Relaxed structures from a DFT study of rutile TiO2; (111) film clamped to the lattice of SnO2

They can include metastable forms, forms that only their symmetry keeps from distorting, and reference structures, such as a clean host or a free molecule. Many lattices were held, and may come from another functional. Learned potentials proposed many of the starting structures, and made any amorphous part.

A crystal, started in the rutile structure (16 O and 8 Ti atoms), loosely relaxed in PBEsol while clamped as a (111) film:
24
Lattice="4.7742 4.7741 -0.547 4.7689 -4.7689 0 -4.7769 -0.0077 -5.6022" pbc="T T T"
O 3.283 -1.474 -5.902
Ti -0.193 -0.007 -5.857
O -3.301 1.45 -5.764
O -1.437 -1.474 -5.649
Ti -4.537 0.006 -5.603
O 3.867 0.938 -4.655
Ti 2.591 2.272 -4.684
O 0.918 3.889 -4.665
Ti 2.244 -2.254 -4.396
O 0.941 -0.91 -4.384
O -0.862 0.9 -4.393
Ti 4.692 -0.179 -3.182
O 3.291 3.296 -3.238
O 1.507 1.46 -3.13
O 3.359 -1.458 -3.017
O 1.512 -3.247 -2.891
Ti 0.162 0.193 -2.931
Ti 2.449 2.588 -1.756
O 5.718 -0.914 -1.739
O 3.875 0.894 -1.718
O 3.884 -3.828 -1.476
O 0.937 -0.884 -1.463
Ti 2.392 -2.584 -1.431
O 6.303 1.49 -0.487

A crystal, started in the rutile structure (TiO2), relaxed in PBEsol while clamped as a (111) film:
{"group": "Cc", "cell": {"a": 13.088, "b": 6.744, "c": 6.741, "beta": 116.16}, "sites": [["O", "4a", 0.1265, 0.0602, 0.3676], ["O", "4a", 0.1266, 0.4424, 0.3692], ["O", "4a", 0.246, 0.2556, 0.1728], ["O", "4a", 0.2495, 0.2485, 0.7921], ["O", "4a", 0.3743, 0.0545, 0.6159], ["O", "4a", 0.3762, 0.4373, 0.618], ["O", "4a", 0.496, 0.2464, 0.4235], ["O", "4a", 0.499, 0.2502, 0.0414], ["Ti", "4a", 0.0034, 0.228, 0.2645], ["Ti", "4a", 0.1336, 0.2768, 0.8882], ["Ti", "4a", 0.2534, 0.2479, 0.5179], ["Ti", "4a", 0.3835, 0.2278, 0.1362]]}

A crystal, started in the rutile structure (TiO2), relaxed in r2SCAN+rVV10 while clamped as a (111) film:
{"group": "Cc", "cell": {"a": 13.138, "b": 6.713, "c": 6.694, "beta": 116.04}, "sites": [["O", "4a", 0.1259, 0.0586, 0.3673], ["O", "4a", 0.1265, 0.4431, 0.3691], ["O", "4a", 0.2464, 0.2544, 0.1759], ["O", "4a", 0.2501, 0.2488, 0.7932], ["O", "4a", 0.3742, 0.0545, 0.6156], ["O", "4a", 0.3761, 0.4394, 0.6181], ["O", "4a", 0.4964, 0.247, 0.4265], ["O", "4a", 0.4998, 0.2499, 0.043], ["Ti", "4a", 0.0031, 0.2287, 0.2615], ["Ti", "4a", 0.1333, 0.2734, 0.8874], ["Ti", "4a", 0.2531, 0.2485, 0.5143], ["Ti", "4a", 0.3832, 0.2302, 0.1355]]}

A crystal, started in the rutile structure (TiO2), relaxed in LDA while clamped as a (111) film:
{"group": "Cc", "cell": {"a": 12.952, "b": 6.681, "c": 6.659, "beta": 115.8}, "sites": [["O", "4a", 0.0003, 0.2495, 0.5434], ["O", "4a", 0.1258, 0.4426, 0.3685], ["O", "4a", 0.1264, 0.0576, 0.3676], ["O", "4a", 0.2453, 0.2551, 0.1759], ["O", "4a", 0.2506, 0.2489, 0.7938], ["O", "4a", 0.3743, 0.0543, 0.6159], ["O", "4a", 0.3758, 0.4399, 0.6179], ["O", "4a", 0.4952, 0.2477, 0.4262], ["Ti", "4a", 0.0039, 0.2299, 0.2617], ["Ti", "4a", 0.1332, 0.2731, 0.8869], ["Ti", "4a", 0.254, 0.248, 0.5139], ["Ti", "4a", 0.3831, 0.2318, 0.1356]]}
